Relaxed structures: F-43m CdS(110) on Pnnm OsAs2(010)

4 cells of CdS(110) on 6 of OsAs2(010), with [001] along [001]; the film is strained by +3.3% and −2.1% in the plane and −1.2% along its normal. The learned potential PET-MAD placed the film on the substrate, for up to three pairs of terminations. DFT then relaxed up to 6 Å on each side of the interface, with the rest of the substrate held and the rest of the film rigid, and the same atoms of each slab alone.

The interface (96 As, 44 Cd, 48 Os and 44 S atoms), relaxed in r2SCAN+rVV10:
232
Lattice="6.0548 0 0 0 16.2332 0 0 0 60.48" pbc="T T F"
As 3.026 4.473 7.431
As 6.053 4.473 7.431
As 3.026 9.884 7.431
As 6.053 9.884 7.431
As 3.026 15.295 7.431
As 6.053 15.295 7.431
Os 1.51 2.79 8.446
Os 4.538 2.79 8.446
Os 1.51 8.201 8.446
Os 4.538 8.201 8.446
Os 1.51 13.613 8.446
Os 4.538 13.613 8.446
As 0.002 0.958 9.13
As 3.029 0.958 9.13
As 0.002 6.369 9.13
As 3.029 6.369 9.13
As 0.002 11.78 9.13
As 3.029 11.78 9.13
As 1.516 3.622 10.619
As 4.543 3.622 10.619
As 1.516 9.034 10.619
As 4.543 9.034 10.619
As 1.516 14.445 10.619
As 4.543 14.445 10.619
Os 0.001 0.007 11.426
Os 3.028 0.007 11.426
Os 0.001 5.418 11.426
Os 3.028 5.418 11.426
Os 0.001 10.829 11.426
Os 3.028 10.829 11.426
As 1.515 1.75 12.262
As 4.542 1.75 12.262
As 1.515 7.161 12.262
As 4.542 7.161 12.262
As 1.515 12.572 12.262
As 4.542 12.572 12.262
As 0 4.488 13.685
As 3.027 4.488 13.685
As 0 9.899 13.685
As 3.027 9.899 13.685
As 0 15.31 13.685
As 3.027 15.31 13.685
Os 1.514 2.705 14.514
Os 4.541 2.705 14.514
Os 1.514 8.117 14.514
Os 4.541 8.117 14.514
Os 1.514 13.528 14.514
Os 4.541 13.528 14.514
As 0 0.923 15.343
As 3.027 0.923 15.343
As 0 6.334 15.343
As 3.027 6.334 15.343
As 0 11.745 15.343
As 3.027 11.745 15.343
As 1.514 3.629 16.784
As 4.541 3.629 16.784
As 1.514 9.04 16.784
As 4.541 9.04 16.784
As 1.514 14.451 16.784
As 4.541 14.451 16.784
Os 0 0 17.612
Os 3.027 0 17.612
Os 0 5.411 17.612
Os 3.027 5.411 17.612
Os 0 10.822 17.612
Os 3.027 10.822 17.612
As 1.514 1.782 18.441
As 4.541 1.782 18.441
As 1.514 7.193 18.441
As 4.541 7.193 18.441
As 1.514 12.604 18.441
As 4.541 12.604 18.441
As 0 4.488 19.882
As 3.027 4.488 19.882
As 0 9.899 19.882
As 3.027 9.899 19.882
As 0 15.31 19.882
As 3.027 15.31 19.882
Os 1.514 2.705 20.711
Os 4.541 2.705 20.711
Os 1.514 8.117 20.711
Os 4.541 8.117 20.711
Os 1.514 13.528 20.711
Os 4.541 13.528 20.711
As 0 0.923 21.539
As 3.027 0.923 21.539
As 0 6.334 21.539
As 3.027 6.334 21.539
As 0 11.745 21.539
As 3.027 11.745 21.539
As 1.514 3.629 22.98
As 4.541 3.629 22.98
As 1.514 9.04 22.98
As 4.541 9.04 22.98
As 1.514 14.451 22.98
As 4.541 14.451 22.98
Os 0 0 23.809
Os 3.027 0 23.809
Os 0 5.411 23.809
Os 3.027 5.411 23.809
Os 0 10.822 23.809
Os 3.027 10.822 23.809
As 1.514 1.782 24.638
As 4.541 1.782 24.638
As 1.514 7.193 24.638
As 4.541 7.193 24.638
As 1.514 12.604 24.638
As 4.541 12.604 24.638
As 3.024 4.447 26.046
As 0.002 4.482 26.075
As 0.008 9.895 26.083
As 3.026 9.884 26.069
As 0.012 15.313 26.098
As 3.029 15.289 26.079
Os 1.502 2.702 26.888
Os 4.544 2.701 26.885
Os 1.511 8.112 26.894
Os 4.545 8.121 26.884
Os 1.512 13.522 26.94
Os 4.561 13.525 26.944
As 3.028 0.922 27.712
As 0.005 6.333 27.735
As 3.022 6.312 27.662
As 3.039 11.749 27.734
As 0.013 0.932 27.763
As 0.03 11.726 27.778
As 4.537 3.669 29.124
As 4.51 9.078 29.124
As 1.477 3.596 29.19
As 1.54 8.981 29.203
As 4.576 14.574 29.175
As 1.521 14.449 29.294
Os 2.971 5.425 29.805
Os 3.018 0.04 29.937
Os 2.999 10.866 29.947
Os 0.034 0.124 30.033
Os 6.038 5.489 29.96
Os 0.028 10.766 29.986
As 4.428 7.195 30.611
As 4.611 12.569 30.639
As 4.506 1.832 30.726
As 1.544 7.173 30.895
As 1.574 1.832 30.958
As 1.526 12.491 31.016
S 0.027 15.811 32.442
S 5.764 5.021 32.511
S 5.818 9.636 32.46
Cd 3.47 15.447 32.556
Cd 3.444 10.54 32.751
S 4.539 12.989 32.815
Cd 4.265 3.084 32.956
Cd 4.572 7.344 33.15
Cd 0.835 13.289 34.047
Cd 0.953 0.934 34.372
Cd 1.247 5.059 34.523
S 2.568 2.926 34.701
S 2.615 7.179 34.68
Cd 0.98 9.17 34.669
S 2.307 11.25 34.842
S 2.445 15.156 34.816
S 5.623 0.976 36.55
S 5.662 5.018 36.528
S 5.684 13.163 36.498
Cd 4.087 11.247 36.638
Cd 4.139 2.978 36.724
Cd 4.115 7.001 36.731
S 5.501 9.096 36.652
Cd 4.135 15.126 36.667
Cd 1.016 0.974 38.661
S 2.543 3.004 38.66
Cd 1.016 5.032 38.661
S 2.543 7.062 38.66
Cd 1.016 9.09 38.661
S 2.543 11.12 38.66
Cd 1.016 13.149 38.661
S 2.543 15.178 38.66
S 5.571 0.974 40.707
Cd 4.044 3.003 40.708
S 5.571 5.033 40.707
Cd 4.044 7.061 40.708
S 5.571 9.091 40.707
Cd 4.044 11.119 40.708
S 5.571 13.149 40.707
Cd 4.044 15.178 40.708
Cd 1.016 0.974 42.756
S 2.543 3.004 42.755
Cd 1.016 5.032 42.756
S 2.543 7.062 42.755
Cd 1.016 9.09 42.756
S 2.543 11.12 42.755
Cd 1.016 13.149 42.756
S 2.543 15.178 42.755
S 5.571 0.974 44.802
Cd 4.044 3.003 44.804
S 5.571 5.033 44.802
Cd 4.044 7.061 44.804
S 5.571 9.091 44.802
Cd 4.044 11.119 44.804
S 5.571 13.149 44.802
Cd 4.044 15.178 44.804
S 2.543 3.004 46.85
S 2.543 7.062 46.85
S 2.543 11.12 46.85
S 2.543 15.178 46.85
Cd 1.016 0.974 46.851
Cd 1.016 5.032 46.851
Cd 1.016 9.09 46.851
Cd 1.016 13.149 46.851
Cd 4.092 3.017 48.833
Cd 4.092 7.076 48.833
Cd 4.092 11.134 48.833
Cd 4.092 15.192 48.833
S 5.614 0.989 48.931
S 5.614 5.048 48.931
S 5.614 9.106 48.931
S 5.614 13.164 48.931
S 2.563 3.033 50.877
S 2.563 7.091 50.877
S 2.563 11.149 50.877
S 2.563 15.207 50.877
Cd 1.048 1.003 51.059
Cd 1.048 5.061 51.059
Cd 1.048 9.119 51.059
Cd 1.048 13.178 51.059
Cd 4.483 3.036 52.446
Cd 4.483 7.095 52.446
Cd 4.483 11.153 52.446
Cd 4.483 15.211 52.446
S 5.685 1.006 53.119
S 5.685 5.064 53.119
S 5.685 9.123 53.119
S 5.685 13.181 53.119

The strained slab of F-43m CdS(110) alone (44 Cd and 44 S atoms), relaxed in r2SCAN+rVV10:
88
Lattice="6.0548 0 0 0 16.2332 0 0 0 34.56" pbc="T T F"
S 5.716 0.881 6.917
S 5.716 4.939 6.917
S 5.716 8.996 6.917
S 5.716 13.055 6.917
Cd 4.513 2.911 7.589
Cd 4.513 6.968 7.589
Cd 4.513 11.027 7.59
Cd 4.513 15.085 7.589
Cd 1.078 0.877 8.977
Cd 1.078 4.935 8.977
Cd 1.078 8.994 8.977
Cd 1.078 13.052 8.977
S 2.593 2.907 9.158
S 2.593 6.965 9.158
S 2.593 11.023 9.158
S 2.593 15.082 9.158
S 5.645 0.864 11.106
S 5.645 4.922 11.106
S 5.645 8.98 11.106
S 5.645 13.039 11.106
Cd 4.123 2.892 11.201
Cd 4.123 6.95 11.201
Cd 4.123 11.008 11.201
Cd 4.123 15.066 11.201
Cd 1.047 0.848 13.185
S 2.574 2.878 13.184
Cd 1.047 4.906 13.185
S 2.574 6.936 13.184
Cd 1.047 8.964 13.185
S 2.574 10.994 13.184
Cd 1.047 13.023 13.185
S 2.574 15.052 13.184
S 5.601 0.849 15.232
Cd 4.074 2.877 15.233
S 5.601 4.907 15.232
Cd 4.074 6.935 15.233
S 5.601 8.965 15.232
Cd 4.074 10.993 15.233
S 5.601 13.023 15.232
Cd 4.074 15.052 15.233
Cd 1.047 0.848 17.28
S 2.574 2.878 17.279
Cd 1.047 4.906 17.28
S 2.574 6.936 17.279
Cd 1.047 8.964 17.28
S 2.574 10.994 17.279
Cd 1.047 13.023 17.28
S 2.574 15.052 17.279
S 5.601 0.849 19.327
Cd 4.074 2.877 19.328
S 5.601 4.907 19.327
Cd 4.074 6.935 19.328
S 5.601 8.965 19.327
Cd 4.074 10.993 19.328
S 5.601 13.023 19.327
Cd 4.074 15.052 19.328
Cd 1.047 0.848 21.376
S 2.574 2.878 21.375
Cd 1.047 4.906 21.376
S 2.574 6.936 21.375
Cd 1.047 8.964 21.376
S 2.574 10.994 21.375
Cd 1.047 13.023 21.376
S 2.574 15.052 21.375
Cd 4.123 2.892 23.357
Cd 4.123 6.95 23.357
Cd 4.123 11.008 23.357
Cd 4.123 15.066 23.357
S 5.645 0.863 23.455
S 5.645 4.922 23.455
S 5.645 8.98 23.455
S 5.645 13.038 23.455
S 2.593 2.907 25.401
S 2.593 6.965 25.401
S 2.593 11.023 25.401
S 2.593 15.081 25.401
Cd 1.078 0.877 25.583
Cd 1.078 4.935 25.583
Cd 1.078 8.994 25.583
Cd 1.078 13.052 25.583
Cd 4.513 2.91 26.97
Cd 4.513 6.969 26.97
Cd 4.513 11.027 26.97
Cd 4.513 15.085 26.97
S 5.715 0.88 27.643
S 5.715 4.939 27.643
S 5.715 8.997 27.643
S 5.715 13.055 27.643
